Relaxed structures: Fm-3m Ir2P(110) on Fm-3m Rh2P(110)

1 cell of Ir2P(110) on 1 of Rh2P(110), with [1-10] along [1-10]; the film is strained by −0.6% and −0.6% in the plane and +0.7% along its normal. The learned potential PET-MAD placed the film on the substrate, for up to three pairs of terminations. DFT then relaxed up to 6 Å on each side of the interface, with the rest of the substrate held and the rest of the film rigid, and the same atoms of each slab alone.

The interface (12 Ir, 12 P and 12 Rh atoms), relaxed in r2SCAN+rVV10:
36
Lattice="3.8877 0 0 0 5.498 0 0 0 34.56" pbc="T T F"
Rh 0 1.377 6.604
P 1.946 2.751 6.63
Rh 0 4.121 6.604
P 0 0.001 8.472
Rh 1.944 1.369 8.516
Rh 1.943 4.13 8.516
Rh 0 1.372 10.427
P 1.944 2.75 10.434
Rh 0.001 4.125 10.427
P 0 0.001 12.374
Rh 1.944 1.375 12.369
Rh 1.944 4.124 12.369
Rh 3.887 1.377 14.317
P 1.943 2.75 14.305
Rh 3.887 4.123 14.317
P 3.887 0.001 16.266
Rh 1.943 1.376 16.253
Rh 1.943 4.124 16.253
Ir 3.887 1.376 18.209
P 1.943 2.75 18.217
Ir 3.887 4.124 18.209
P 3.886 0.001 20.184
Ir 1.943 1.373 20.183
Ir 1.943 4.127 20.183
Ir 3.886 1.378 22.16
P 1.942 2.75 22.15
Ir 3.886 4.123 22.161
P 3.886 0.002 24.119
Ir 1.942 1.377 24.134
Ir 1.942 4.122 24.134
Ir 0 1.372 26.079
P 1.944 2.752 26.114
Ir 0 4.128 26.083
P 0 0.004 28.034
Ir 1.944 1.403 28.014
Ir 1.944 4.099 28.015

The strained slab of Fm-3m Ir2P(110) alone (12 Ir and 6 P atoms), relaxed in r2SCAN+rVV10:
18
Lattice="3.8877 0 0 0 5.498 0 0 0 23.04" pbc="T T F"
Ir 3.883 1.361 6.641
P 1.94 2.751 6.595
Ir 3.883 4.14 6.642
P 3.883 0.002 8.57
Ir 1.939 1.38 8.563
Ir 1.939 4.122 8.564
Ir 3.883 1.373 10.528
P 1.939 2.75 10.527
Ir 3.883 4.128 10.529
P 3.883 0.002 12.489
Ir 1.939 1.377 12.504
Ir 1.939 4.122 12.504
Ir 3.884 1.372 14.449
P 1.941 2.752 14.484
Ir 3.885 4.128 14.453
P 3.885 0.004 16.404
Ir 1.941 1.403 16.384
Ir 1.941 4.099 16.385
